Relaxed structures from a DFT study of Ir on W's site in free-standing monolayer 2H-WS2

They can include metastable forms and reference structures, such as a clean host or a free molecule. Learned potentials proposed many of the starting structures, and made any amorphous part.

A slab (IrS72W35, charge +1), relaxed in HSE06:
108
Lattice="18.9535 0 0 -9.4768 16.4142 0 0 0 19" pbc="T T F"
S 7.621 15.344 7.735
S 9.471 1.826 8.022
S 12.634 1.828 7.993
S 15.837 1.828 7.976
S -1.555 4.573 8.039
S 7.897 4.559 8.028
S 11.058 4.562 8.007
S 14.227 4.562 8
S -3.152 7.297 8.018
S 0.005 7.292 8.036
S 3.158 7.284 8.037
S 6.318 7.288 8.021
S 9.48 7.295 8.007
S 12.64 7.297 8.006
S -4.733 10.035 8.018
S -1.583 10.029 8.026
S 1.566 10.018 8.022
S 4.72 10.007 8.007
S 7.901 10.027 7.993
S 11.065 10.04 8
S 3.114 12.74 7.99
S 6.251 12.701 7.954
S -6.295 12.781 8.04
S -3.159 12.772 8.037
S -0.018 12.761 8.023
S 9.502 12.802 7.976
S -1.589 15.506 8.038
S 1.55 15.498 8.008
S 4.647 15.477 7.955
S 3.156 1.821 8.108
S 6.313 1.829 8.055
S 1.591 4.552 8.066
S 4.741 4.552 8.054
S -4.738 15.515 8.067
S 0.013 1.786 8.15
S -7.922 15.534 8.152
W 7.837 13.685 9.436
W 6.293 16.358 9.434
W 14.231 2.724 9.543
W 6.307 10.926 9.55
W 9.475 10.962 9.543
W 4.703 13.658 9.52
W 6.331 0.006 9.614
W 9.477 0.003 9.584
W 12.616 -0.001 9.551
W 4.754 2.744 9.632
W 7.908 2.742 9.595
W 11.064 2.737 9.566
W -1.554 2.757 9.598
W -3.16 5.471 9.576
W 0.01 5.484 9.61
W 3.171 5.479 9.613
W 6.328 5.477 9.594
W 9.485 5.476 9.572
W 12.643 5.469 9.562
W -4.739 8.206 9.571
W -1.58 8.207 9.586
W 1.58 8.207 9.593
W 4.741 8.205 9.583
W 7.903 8.213 9.565
W 11.058 8.214 9.562
W -6.318 10.941 9.576
W -3.159 10.941 9.587
W -0.005 10.94 9.584
W 3.149 10.935 9.57
W -7.866 13.69 9.599
W -4.722 13.68 9.611
W -1.579 13.678 9.594
W 1.568 13.673 9.57
W 1.589 2.774 9.67
W -6.279 16.402 9.672
Ir 0.257 0.147 9.853
S 7.911 15.51 10.957
S 9.499 1.83 11.141
S 12.655 1.821 11.111
S 15.804 1.752 11.071
S 14.217 4.538 11.118
S 7.918 4.572 11.146
S 11.069 4.561 11.125
S -3.168 7.294 11.136
S 6.334 7.311 11.14
S 9.484 7.305 11.125
S 12.633 7.293 11.123
S -4.743 10.022 11.136
S -1.582 10.029 11.146
S 1.58 10.036 11.143
S 4.74 10.037 11.129
S 7.905 10.049 11.11
S 11.039 10.043 11.118
S 0.005 12.763 11.144
S 3.158 12.765 11.119
S 6.311 12.778 11.062
S 9.419 12.81 11.072
S 1.586 15.499 11.13
S 4.746 15.49 11.063
S 3.193 1.844 11.214
S 6.348 1.833 11.174
S -1.594 4.581 11.152
S 1.595 4.614 11.195
S 4.762 4.581 11.173
S -0.004 7.312 11.158
S 3.169 7.314 11.157
S -6.307 12.743 11.153
S -3.146 12.754 11.159
S -4.683 15.488 11.197
S -1.558 15.501 11.158
S -0.002 1.949 11.265
S -7.79 15.438 11.265

A slab (IrS72W35, charge +1, net moment 2 μB), relaxed in HSE06:
108
Lattice="18.9535 0 0 -9.4768 16.4142 0 0 0 19" pbc="T T F"
S 3.161 1.824 7.925
S 6.326 1.828 7.931
S 9.475 1.83 7.944
S -1.592 4.571 7.938
S 1.573 4.557 7.937
S 4.738 4.563 7.939
S 7.895 4.569 7.944
S -3.163 7.293 7.948
S 0.001 7.29 7.947
S 3.161 7.292 7.947
S 6.319 7.304 7.948
S -4.73 10.02 7.944
S -1.57 10.021 7.944
S 1.587 10.026 7.947
S 11.05 10.039 7.948
S -6.283 12.737 7.932
S -3.132 12.749 7.932
S 0.013 12.759 7.943
S -7.766 15.427 7.858
S -4.676 15.481 7.913
S -1.558 15.498 7.935
S 1.581 15.503 7.948
S -0.032 1.812 7.96
S 12.619 1.831 7.955
S 15.757 1.826 7.973
S 11.047 4.569 7.951
S 14.199 4.568 7.955
S 9.471 7.306 7.951
S 12.627 7.302 7.95
S 4.744 10.037 7.954
S 7.9 10.047 7.957
S 3.164 12.767 7.956
S 6.318 12.787 7.968
S 9.461 12.796 7.963
S 4.726 15.504 7.961
S 7.927 15.565 8.061
Ir -9.195 16.381 9.389
W 6.34 0 9.489
W 9.478 0.003 9.502
W 12.619 0.004 9.516
W 1.563 2.733 9.486
W 4.74 2.731 9.488
W 7.894 2.741 9.499
W 11.042 2.744 9.51
W 14.186 2.75 9.521
W 17.316 2.773 9.512
W -0.003 5.463 9.504
W 3.155 5.461 9.5
W 6.314 5.475 9.503
W 9.47 5.481 9.508
W 12.623 5.483 9.512
W 15.787 5.475 9.51
W -1.579 8.201 9.505
W 1.582 8.202 9.505
W 4.74 8.207 9.508
W 7.895 8.217 9.511
W 11.051 8.218 9.509
W 14.214 8.206 9.508
W -6.309 10.932 9.502
W -3.148 10.934 9.5
W 0.006 10.936 9.504
W 3.16 10.94 9.511
W 6.32 10.953 9.517
W 9.481 10.962 9.513
W -7.845 13.675 9.487
W -4.704 13.665 9.487
W -1.566 13.672 9.497
W 1.579 13.678 9.508
W 4.73 13.683 9.526
W 7.875 13.703 9.54
W -6.26 16.378 9.461
W 15.721 0.019 9.56
S -0.043 1.771 11.006
S 3.155 1.803 11.03
S -7.822 15.479 11.023
S -4.701 15.49 11.045
S 6.315 1.823 11.052
S 9.464 1.828 11.064
S 12.608 1.832 11.077
S 15.759 1.853 11.089
S 1.573 4.537 11.058
S 4.735 4.549 11.055
S -1.584 4.575 11.078
S 7.89 4.563 11.062
S 11.043 4.569 11.069
S 14.199 4.578 11.074
S -3.161 7.297 11.068
S 0.002 7.288 11.062
S 3.158 7.284 11.062
S 6.316 7.296 11.067
S 9.472 7.304 11.069
S 12.629 7.306 11.069
S -4.729 10.028 11.063
S -1.573 10.024 11.063
S 1.581 10.023 11.066
S 4.739 10.029 11.07
S 7.903 10.043 11.071
S 11.059 10.042 11.068
S -6.282 12.756 11.051
S -3.14 12.758 11.057
S 0.003 12.761 11.063
S 3.149 12.76 11.074
S 6.306 12.768 11.087
S 9.492 12.801 11.063
S -1.572 15.499 11.056
S 1.565 15.502 11.07
S 4.686 15.495 11.103
S 7.794 15.495 11.142

A slab (IrS72W35, charge +1), relaxed in HSE06:
108
Lattice="18.9535 0 0 -9.4768 16.4142 0 0 0 19" pbc="T T F"
S -0.036 1.809 7.944
S 3.161 1.821 7.915
S 6.326 1.827 7.924
S 9.474 1.829 7.937
S 12.617 1.83 7.947
S -1.594 4.572 7.922
S 1.572 4.556 7.923
S 4.738 4.561 7.929
S 7.894 4.568 7.936
S 11.046 4.568 7.941
S 14.196 4.571 7.942
S -3.163 7.296 7.936
S 0.001 7.292 7.935
S 3.161 7.292 7.936
S 6.319 7.303 7.938
S 9.471 7.306 7.941
S 12.626 7.303 7.939
S -4.73 10.021 7.934
S -1.569 10.023 7.934
S 1.587 10.027 7.937
S 4.744 10.037 7.944
S 7.901 10.047 7.947
S 11.05 10.04 7.939
S -6.281 12.736 7.925
S -3.13 12.75 7.924
S 0.014 12.761 7.935
S 3.165 12.768 7.948
S -7.762 15.425 7.851
S -4.675 15.481 7.907
S -1.557 15.498 7.929
S 1.582 15.504 7.942
S 15.751 1.829 7.957
S 6.321 12.79 7.961
S 9.46 12.799 7.959
S 4.724 15.503 7.952
S 7.932 15.572 8.062
Ir -9.193 16.377 9.381
W 6.34 0 9.482
W 9.479 0.004 9.496
W 12.622 0.005 9.509
W 15.722 0.025 9.541
W 1.56 2.732 9.47
W 4.739 2.73 9.479
W 7.893 2.74 9.492
W 11.041 2.745 9.502
W 14.185 2.753 9.509
W 17.311 2.778 9.5
W -0.005 5.463 9.489
W 3.153 5.46 9.489
W 6.313 5.475 9.493
W 9.469 5.48 9.498
W 12.622 5.484 9.501
W 15.786 5.477 9.497
W -1.579 8.202 9.494
W 1.582 8.202 9.494
W 4.739 8.206 9.497
W 7.895 8.217 9.501
W 11.05 8.218 9.499
W 14.214 8.206 9.497
W -6.308 10.931 9.493
W -3.147 10.934 9.491
W 0.007 10.937 9.495
W 3.16 10.941 9.502
W 6.32 10.952 9.507
W 9.482 10.961 9.504
W -7.842 13.675 9.481
W -4.703 13.664 9.48
W -1.565 13.673 9.49
W 1.581 13.679 9.501
W 4.732 13.684 9.518
W 7.874 13.704 9.541
W -6.261 16.376 9.455
S -0.053 1.755 10.973
S 3.15 1.804 11.02
S 6.313 1.823 11.045
S 1.569 4.535 11.044
S 4.733 4.549 11.045
S 0.002 7.287 11.049
S -6.28 12.753 11.043
S -3.139 12.757 11.05
S -7.821 15.471 11.021
S -4.701 15.489 11.038
S -1.571 15.499 11.05
S 9.464 1.829 11.057
S 12.61 1.835 11.068
S 15.759 1.853 11.075
S -1.586 4.579 11.065
S 7.889 4.563 11.053
S 11.043 4.571 11.06
S 14.199 4.58 11.063
S -3.16 7.298 11.056
S 3.157 7.283 11.051
S 6.315 7.296 11.056
S 9.471 7.304 11.059
S 12.629 7.306 11.059
S -4.728 10.027 11.054
S -1.572 10.024 11.053
S 1.581 10.023 11.056
S 4.739 10.028 11.059
S 7.903 10.042 11.061
S 11.059 10.041 11.059
S 0.004 12.76 11.056
S 3.15 12.76 11.066
S 6.304 12.764 11.08
S 9.494 12.798 11.058
S 1.568 15.503 11.063
S 4.697 15.499 11.094
S 7.794 15.479 11.149

A slab (IrS72W35, net moment 1 μB), relaxed in HSE06:
108
Lattice="18.9535 0 0 -9.4768 16.4142 0 0 0 19" pbc="T T F"
S 0.006 2.063 7.714
S 3.186 1.841 7.833
S 1.606 4.67 7.831
S -7.861 15.44 7.826
S 6.342 1.825 7.879
S 9.501 1.821 7.912
S 12.668 1.81 7.94
S 11.076 4.548 7.924
S 14.226 4.533 7.926
S -1.596 4.613 7.886
S 4.764 4.582 7.869
S 7.921 4.56 7.902
S -3.168 7.308 7.909
S -0.005 7.343 7.881
S 3.173 7.337 7.884
S 6.333 7.303 7.907
S 9.488 7.289 7.925
S 12.639 7.282 7.926
S -4.746 10.025 7.916
S -1.587 10.046 7.905
S 4.739 10.041 7.921
S 7.896 10.023 7.941
S 11.045 10.02 7.936
S 1.579 10.054 7.905
S -6.316 12.737 7.893
S -3.16 12.765 7.901
S 0.001 12.774 7.911
S 3.164 12.772 7.938
S -4.72 15.493 7.867
S -1.57 15.503 7.9
S 1.592 15.499 7.926
S 15.824 1.737 7.969
S 6.316 12.766 7.987
S 9.419 12.752 7.981
S 4.771 15.484 7.992
S 7.994 15.503 8.15
Ir 0.28 0.344 9.194
W 6.313 0.003 9.441
W 4.747 2.747 9.412
W -1.528 2.777 9.422
W 1.589 2.838 9.354
W 0.015 5.518 9.425
W 3.179 5.504 9.424
W -4.745 13.684 9.448
W -6.321 16.399 9.389
W 9.476 0 9.47
W 7.907 2.733 9.455
W 11.073 2.727 9.483
W 14.251 2.718 9.499
W -3.159 5.484 9.467
W 6.328 5.47 9.451
W 9.489 5.462 9.476
W 12.652 5.457 9.484
W -4.737 8.207 9.478
W -1.581 8.223 9.46
W 1.58 8.225 9.451
W 4.742 8.209 9.464
W 7.902 8.193 9.484
W 11.064 8.193 9.488
W -3.165 10.947 9.467
W 3.15 10.94 9.482
W 6.303 10.914 9.505
W 9.471 10.918 9.512
W 12.636 10.936 9.479
W -0.008 10.951 9.467
W 11.062 13.614 9.462
W -1.586 13.683 9.462
W 1.57 13.676 9.484
W 4.717 13.654 9.536
W 3.156 16.405 9.502
W 7.852 13.613 9.627
W 6.329 16.345 9.61
S 3.137 1.838 10.93
S 0.05 1.883 10.905
S -8.015 15.522 10.876
S 6.302 1.83 10.993
S 9.474 1.822 11.028
S 7.897 4.55 11.018
S 11.066 4.55 11.039
S -1.548 4.587 10.991
S 1.599 4.598 10.971
S 4.737 4.554 10.987
S 14.241 4.553 11.042
S -3.149 7.303 11.029
S 0.005 7.311 11.008
S 3.158 7.299 11.007
S 6.314 7.277 11.025
S 9.483 7.277 11.041
S 12.648 7.283 11.042
S -4.734 10.032 11.035
S -1.585 10.039 11.024
S 1.565 10.028 11.027
S 4.716 10.003 11.045
S -6.303 12.771 11.03
S -3.171 12.779 11.016
S -0.02 12.769 11.031
S -4.774 15.523 10.988
S -1.599 15.51 11.016
S 1.558 15.499 11.044
S 12.654 1.823 11.051
S 15.871 1.823 11.053
S 7.891 9.997 11.062
S 11.071 10.011 11.052
S 3.119 12.744 11.062
S 6.249 12.681 11.114
S 9.505 12.733 11.087
S 4.679 15.477 11.097
S 7.686 15.328 11.286

A slab (IrS72W35, net moment 1 μB), relaxed in HSE06:
108
Lattice="18.9535 0 0 -9.4768 16.4142 0 0 0 19" pbc="T T F"
S 3.102 1.817 7.919
S 6.293 1.819 7.908
S 9.475 1.818 7.911
S 12.655 1.823 7.924
S -0.024 1.972 7.928
S 7.888 4.543 7.911
S 11.058 4.544 7.916
S -1.592 4.626 7.933
S 1.571 4.618 7.929
S 4.72 4.553 7.91
S 14.221 4.558 7.926
S -3.161 7.316 7.92
S -0.002 7.333 7.919
S 3.157 7.315 7.914
S 6.307 7.276 7.91
S 9.473 7.267 7.909
S 12.641 7.276 7.914
S -4.733 10.022 7.905
S -1.577 10.047 7.913
S 4.74 10.032 7.91
S 7.883 9.989 7.907
S 11.068 9.984 7.902
S 1.584 10.051 7.914
S -6.308 12.725 7.872
S 9.468 12.665 7.879
S -3.159 12.766 7.904
S 0.007 12.779 7.91
S 3.177 12.778 7.918
S 6.328 12.755 7.898
S -7.889 15.415 7.852
S -4.754 15.49 7.89
S -1.585 15.505 7.909
S 1.597 15.509 7.916
S 4.787 15.509 7.92
S 15.827 1.833 7.951
S 8.042 15.496 8.007
W 11.027 13.56 9.425
W -4.755 13.669 9.449
W -6.357 16.371 9.433
W 9.477 -0.001 9.468
W 12.661 -0.001 9.476
W 4.706 2.727 9.465
W 7.884 2.722 9.467
W 11.057 2.724 9.474
W 14.226 2.741 9.49
W -1.573 2.837 9.519
W 1.542 2.806 9.494
W -3.173 5.506 9.489
W -0.007 5.531 9.492
W 3.164 5.497 9.476
W 6.305 5.454 9.469
W 9.471 5.451 9.47
W 12.636 5.46 9.478
W -4.743 8.212 9.474
W -1.581 8.234 9.48
W 1.581 8.233 9.477
W 4.739 8.21 9.47
W 7.89 8.175 9.467
W 11.057 8.175 9.468
W -3.163 10.948 9.467
W 6.316 10.934 9.469
W 9.479 10.879 9.46
W 12.642 10.925 9.46
W 0.003 10.961 9.472
W 3.169 10.951 9.472
W 7.943 13.562 9.468
W -1.582 13.683 9.465
W 1.589 13.686 9.471
W 4.767 13.682 9.474
W -3.182 16.408 9.46
W 6.358 16.396 9.489
Ir -0.13 0.376 9.577
S -8.033 15.496 10.878
S 3.121 1.788 11.01
S 6.291 1.813 11.018
S 9.468 1.815 11.027
S 12.641 1.819 11.035
S 15.805 1.825 11.049
S 4.727 4.546 11.029
S 7.886 4.541 11.026
S 11.05 4.545 11.032
S 1.589 4.629 11.045
S 14.21 4.564 11.046
S -3.167 7.33 11.042
S 0.001 7.347 11.047
S 3.164 7.319 11.034
S 6.31 7.277 11.027
S 9.472 7.27 11.027
S 12.634 7.284 11.033
S -4.741 10.036 11.029
S 4.743 10.032 11.031
S 7.89 9.992 11.024
S 11.067 9.993 11.022
S -1.581 10.058 11.033
S 1.585 10.056 11.033
S 6.333 12.749 11.045
S 9.495 12.674 11.025
S -6.329 12.751 11.017
S -3.172 12.776 11.017
S 0.001 12.783 11.028
S 3.175 12.777 11.026
S -4.78 15.491 11.005
S -1.594 15.505 11.02
S 1.589 15.507 11.027
S 4.77 15.5 11.037
S 7.983 15.483 10.993
S -0.003 2.046 11.148
S -1.597 4.654 11.067

A slab (IrS72W35, net moment 3 μB), relaxed in HSE06:
108
Lattice="18.9535 0 0 -9.4768 16.4142 0 0 0 19" pbc="T T F"
S 3.17 1.839 7.937
S 6.328 1.826 7.935
S 9.484 1.823 7.938
S 12.645 1.821 7.945
S -1.577 4.579 7.943
S 1.586 4.6 7.933
S 4.746 4.569 7.937
S 7.904 4.559 7.937
S 11.063 4.555 7.941
S 14.222 4.552 7.945
S -3.159 7.299 7.941
S -0.001 7.308 7.941
S 3.161 7.305 7.937
S 6.32 7.294 7.937
S 9.481 7.29 7.937
S 12.64 7.289 7.938
S -4.737 10.029 7.935
S -1.581 10.034 7.937
S 1.575 10.033 7.939
S 4.73 10.024 7.937
S 7.893 10.02 7.937
S 11.06 10.021 7.935
S 6.286 12.741 7.933
S 9.469 12.75 7.937
S -6.307 12.757 7.92
S -3.156 12.765 7.934
S -0.003 12.766 7.937
S 3.147 12.761 7.941
S -7.89 15.498 7.934
S -4.725 15.498 7.92
S -1.577 15.502 7.935
S 1.576 15.5 7.941
S 4.723 15.491 7.943
S 15.813 1.813 7.965
S 0.033 1.877 7.964
S 7.867 15.447 7.964
W 3.192 0.008 9.475
W 9.475 0 9.497
W 4.752 2.743 9.493
W 7.905 2.735 9.495
W 11.062 2.732 9.499
W 14.222 2.732 9.506
W -1.554 2.78 9.515
W 1.626 2.802 9.505
W -3.159 5.479 9.503
W 0.002 5.493 9.504
W 3.167 5.489 9.498
W 6.324 5.473 9.496
W 9.482 5.468 9.496
W 12.641 5.468 9.499
W -4.739 8.208 9.497
W -1.581 8.216 9.499
W 1.58 8.215 9.499
W 4.74 8.206 9.497
W 7.899 8.201 9.496
W 11.061 8.2 9.495
W -6.315 10.942 9.491
W -3.16 10.943 9.494
W -0.004 10.945 9.497
W 3.153 10.938 9.499
W 6.307 10.927 9.498
W 9.477 10.928 9.493
W 7.863 13.605 9.505
W 11.065 13.646 9.475
W -4.739 13.679 9.487
W -1.581 13.679 9.494
W 1.571 13.676 9.499
W 4.721 13.666 9.504
W -3.157 16.412 9.491
W 3.152 16.41 9.503
W 6.292 16.37 9.515
Ir 18.645 0.178 9.551
S 3.176 1.824 11.044
S -6.317 12.77 11.05
S -3.163 12.769 11.049
S 9.485 12.752 11.045
S -7.942 15.528 10.979
S -4.74 15.5 11.05
S 6.326 1.823 11.051
S 9.48 1.823 11.056
S 12.639 1.821 11.061
S 15.806 1.817 11.06
S 0.033 1.908 11.08
S -1.579 4.591 11.07
S 1.592 4.604 11.071
S 4.748 4.565 11.054
S 7.903 4.558 11.054
S 11.06 4.557 11.056
S 14.219 4.558 11.061
S -3.161 7.305 11.058
S 0 7.313 11.06
S 3.163 7.306 11.059
S 6.322 7.293 11.055
S 9.481 7.291 11.054
S 12.638 7.293 11.056
S -4.74 10.034 11.053
S -1.584 10.037 11.057
S 1.574 10.034 11.058
S 4.731 10.022 11.058
S 7.897 10.02 11.054
S 11.061 10.024 11.051
S 6.285 12.733 11.071
S -0.008 12.767 11.057
S 3.143 12.758 11.06
S 7.84 15.431 11.08
S -1.583 15.502 11.053
S 1.57 15.499 11.058
S 4.711 15.486 11.07

A slab (IrS72W35, charge -1), relaxed in r2SCAN+rVV10:
108
Lattice="19.0199 0 0 -9.5099 16.4717 0 0 0 19" pbc="T T F"
S -7.76 15.39 7.702
S 3.075 1.827 7.922
S 6.314 1.826 7.919
S 9.512 1.826 7.942
S 4.724 4.566 7.928
S 7.912 4.561 7.932
S 3.16 7.336 7.94
S 6.325 7.303 7.928
S 9.503 7.295 7.929
S 12.687 7.299 7.945
S -4.733 10.043 7.922
S 7.908 10.033 7.92
S 11.108 10.019 7.908
S -1.569 10.071 7.942
S 1.594 10.083 7.944
S 4.755 10.071 7.934
S -6.291 12.73 7.854
S 9.484 12.732 7.875
S -3.136 12.792 7.906
S 0.023 12.819 7.937
S 6.343 12.819 7.933
S -4.705 15.529 7.869
S -1.567 15.554 7.925
S 12.703 1.835 7.979
S 15.882 1.849 8.045
S -0.056 1.943 8.046
S -1.607 4.636 8.002
S 1.552 4.618 7.982
S 11.097 4.562 7.953
S 14.271 4.572 7.985
S -3.169 7.336 7.963
S -0.004 7.35 7.962
S 3.194 12.829 7.955
S 1.611 15.565 7.954
S 4.809 15.579 7.98
S 8.102 15.577 8.122
W 11.099 13.631 9.359
W -4.744 13.701 9.435
W -6.375 16.386 9.352
W 12.696 0.002 9.532
W 4.71 2.724 9.475
W 7.904 2.732 9.491
W 11.087 2.738 9.519
W 3.17 5.512 9.508
W 6.319 5.472 9.49
W 9.497 5.475 9.499
W 12.672 5.487 9.525
W -4.758 8.244 9.51
W 4.755 8.239 9.496
W 7.915 8.211 9.487
W 11.092 8.213 9.49
W -1.584 8.265 9.524
W 1.589 8.262 9.514
W 9.52 10.934 9.464
W -6.321 10.954 9.467
W -3.162 10.982 9.49
W 0.01 10.997 9.506
W 3.182 10.989 9.506
W 6.34 10.98 9.495
W 7.962 13.617 9.509
W -1.576 13.725 9.488
W 1.597 13.733 9.511
W 4.779 13.734 9.525
W -3.174 16.46 9.471
W 0.002 16.469 9.503
W 1.524 2.804 9.558
W 14.262 2.759 9.564
W -1.587 2.881 9.628
W -3.192 5.538 9.553
W -0.017 5.555 9.553
W 6.362 16.448 9.584
Ir 18.678 0.432 9.772
S -8.085 15.57 10.785
S 3.124 1.737 11.003
S 6.3 1.812 11.037
S 7.932 10.042 11.042
S 11.105 10.044 11.038
S -6.349 12.81 10.991
S -3.18 12.82 11.037
S 9.57 12.751 11.017
S -4.805 15.537 10.982
S -1.601 15.553 11.05
S 9.485 1.823 11.065
S 12.662 1.829 11.098
S 15.83 1.851 11.146
S 4.738 4.544 11.052
S 1.603 4.647 11.094
S 7.903 4.558 11.054
S 11.073 4.571 11.075
S 14.242 4.599 11.112
S 3.18 7.341 11.069
S 6.333 7.303 11.052
S 9.499 7.307 11.054
S 12.668 7.326 11.071
S -3.185 7.376 11.096
S 0.007 7.384 11.1
S -4.755 10.082 11.058
S -1.583 10.099 11.072
S 1.596 10.091 11.073
S 4.767 10.065 11.062
S 0.002 12.825 11.066
S 3.183 12.815 11.073
S 6.356 12.785 11.09
S 4.753 15.548 11.11
S 7.923 15.491 11.144
S 1.582 15.558 11.076
S -1.615 4.713 11.155
S -0.004 2.121 11.298

A slab (IrS72W35, charge -1), relaxed in r2SCAN+rVV10:
108
Lattice="19.0199 0 0 -9.5099 16.4717 0 0 0 19" pbc="T T F"
S 0.007 2.119 7.702
S 1.618 4.711 7.845
S 3.192 1.85 7.855
S 6.36 1.827 7.902
S 9.537 1.822 7.935
S 14.284 4.543 7.947
S -1.6 4.646 7.905
S 4.78 4.598 7.888
S 7.949 4.569 7.924
S 11.12 4.557 7.946
S -3.178 7.34 7.931
S 6.355 7.325 7.929
S 9.524 7.305 7.946
S 12.69 7.302 7.947
S -0.004 7.383 7.9
S 3.187 7.375 7.904
S -4.764 10.064 7.938
S -1.593 10.09 7.927
S 1.586 10.098 7.928
S 4.758 10.081 7.942
S -6.354 12.784 7.91
S -3.18 12.814 7.927
S 0.001 12.824 7.934
S -7.922 15.49 7.856
S -4.751 15.547 7.89
S -1.579 15.556 7.924
S 15.899 1.736 7.996
S 12.722 1.811 7.962
S 7.917 10.043 7.962
S 11.091 10.041 7.957
S 3.183 12.819 7.963
S 6.352 12.81 8.009
S 9.453 12.75 7.983
S 4.808 15.536 8.018
S 1.603 15.552 7.95
S 8.088 15.569 8.215
Ir 0.344 0.431 9.229
W -1.521 2.803 9.441
W 4.76 2.758 9.436
W 1.59 2.88 9.372
W 3.194 5.536 9.447
W 0.019 5.554 9.447
W -6.36 16.446 9.415
W 6.326 0.001 9.468
W 7.935 2.737 9.481
W 11.118 2.73 9.509
W 14.312 2.722 9.524
W -3.168 5.511 9.492
W 6.35 5.486 9.476
W 9.526 5.474 9.501
W 12.703 5.471 9.509
W -4.752 8.238 9.504
W 4.761 8.243 9.49
W 7.931 8.211 9.51
W 11.107 8.21 9.513
W -1.586 8.261 9.485
W 1.587 8.263 9.476
W 9.503 10.933 9.535
W -6.337 10.979 9.505
W -3.179 10.988 9.494
W -0.007 10.995 9.494
W 3.165 10.981 9.51
W 6.324 10.953 9.532
W 11.061 13.616 9.491
W -4.777 13.733 9.475
W -1.595 13.732 9.49
W 1.579 13.723 9.512
W 0.001 16.468 9.498
W 3.175 16.459 9.529
W 7.924 13.63 9.641
W 4.747 13.7 9.565
W 6.378 16.384 9.648
S -8.101 15.576 10.878
S 3.141 1.848 10.955
S 6.319 1.834 11.022
S 0.058 1.941 10.954
S -1.549 4.617 11.017
S 1.609 4.635 10.998
S 4.752 4.571 11.016
S 7.925 4.561 11.047
S 0.007 7.348 11.038
S 3.172 7.334 11.037
S -3.191 12.828 11.045
S -4.807 15.577 11.02
S -1.609 15.564 11.046
S 9.511 1.825 11.058
S 12.708 1.825 11.08
S 15.948 1.827 11.078
S 11.111 4.56 11.068
S 14.298 4.564 11.072
S -3.157 7.335 11.059
S 6.335 7.298 11.055
S 9.519 7.293 11.071
S 12.698 7.302 11.072
S 4.736 10.042 11.078
S 7.915 10.017 11.092
S 11.115 10.032 11.079
S -4.753 10.07 11.066
S -1.592 10.081 11.056
S 1.572 10.07 11.058
S 6.294 12.729 11.146
S 9.538 12.73 11.125
S -6.34 12.817 11.067
S -0.02 12.817 11.063
S 3.139 12.791 11.094
S 4.707 15.528 11.13
S 1.569 15.553 11.075
S 7.763 15.389 11.298

A slab (IrS72W35, charge -1, net moment 2 μB), relaxed in r2SCAN+rVV10:
108
Lattice="19.0199 0 0 -9.5099 16.4717 0 0 0 19" pbc="T T F"
S -0.038 2.008 7.74
S -7.789 15.434 7.74
S 3.191 1.842 7.814
S 1.596 4.651 7.827
S -4.683 15.527 7.826
S 6.363 1.831 7.859
S 9.526 1.829 7.896
S 12.685 1.821 7.926
S -1.611 4.633 7.859
S 4.768 4.593 7.859
S 7.937 4.581 7.889
S 11.1 4.573 7.91
S 14.259 4.563 7.915
S -3.179 7.331 7.895
S 3.179 7.349 7.877
S 6.348 7.333 7.896
S 9.511 7.325 7.91
S 12.676 7.317 7.909
S -0.003 7.352 7.875
S -4.75 10.051 7.895
S -1.579 10.068 7.888
S 1.591 10.08 7.894
S 4.758 10.08 7.911
S 7.92 10.074 7.926
S 11.082 10.065 7.915
S -6.303 12.759 7.859
S -3.143 12.792 7.875
S 0.016 12.808 7.894
S 3.181 12.816 7.928
S -1.555 15.549 7.877
S 1.599 15.551 7.911
S 15.832 1.772 7.955
S 6.344 12.835 7.977
S 9.451 12.824 7.954
S 4.778 15.547 7.977
S 8.039 15.622 8.162
Ir 0.453 0.26 9.162
W 1.567 2.813 9.35
W -6.289 16.42 9.35
W 4.758 2.746 9.398
W 7.927 2.744 9.442
W -1.625 2.821 9.423
W 0.004 5.516 9.421
W 3.175 5.507 9.421
W 6.34 5.491 9.442
W 1.586 8.245 9.446
W -7.879 13.653 9.423
W -4.73 13.716 9.421
W -1.575 13.722 9.446
W -3.152 16.466 9.42
W 11.094 2.744 9.474
W 14.261 2.742 9.492
W -3.172 5.507 9.459
W 9.511 5.49 9.465
W 12.68 5.491 9.474
W -4.754 8.235 9.466
W -1.586 8.244 9.451
W 4.755 8.238 9.458
W 7.924 8.234 9.474
W 11.096 8.235 9.474
W -6.326 10.97 9.459
W -3.162 10.975 9.451
W 0.001 10.981 9.457
W 3.164 10.977 9.476
W 6.327 10.97 9.496
W 9.506 10.979 9.492
W 1.579 13.721 9.476
W 4.735 13.714 9.53
W 0.003 16.469 9.458
W 3.155 16.464 9.496
W 7.887 13.705 9.607
W 6.303 16.448 9.608
S -0.024 1.816 10.864
S 3.146 1.816 10.913
S -7.948 15.542 10.863
S 6.321 1.828 10.981
S 9.496 1.829 11.021
S -1.567 4.611 11.008
S 1.588 4.575 10.969
S 4.745 4.559 10.981
S 7.915 4.569 11.011
S 11.09 4.576 11.033
S 14.269 4.587 11.037
S -3.164 7.33 11.024
S 0.005 7.324 11.003
S 3.166 7.313 11.006
S 6.333 7.307 11.021
S 9.509 7.315 11.033
S 12.683 7.321 11.034
S 4.739 10.045 11.041
S -4.743 10.066 11.024
S -1.583 10.066 11.019
S 1.575 10.057 11.025
S 11.108 10.063 11.037
S -6.3 12.808 11.008
S -3.164 12.813 11.003
S -0.012 12.806 11.025
S -4.753 15.558 10.969
S -1.593 15.555 11.005
S 1.559 15.551 11.041
S 12.668 1.834 11.05
S 15.872 1.862 11.059
S 7.924 10.053 11.05
S 3.135 12.79 11.058
S 6.288 12.756 11.104
S 9.549 12.813 11.059
S 4.681 15.538 11.104
S 7.734 15.446 11.26
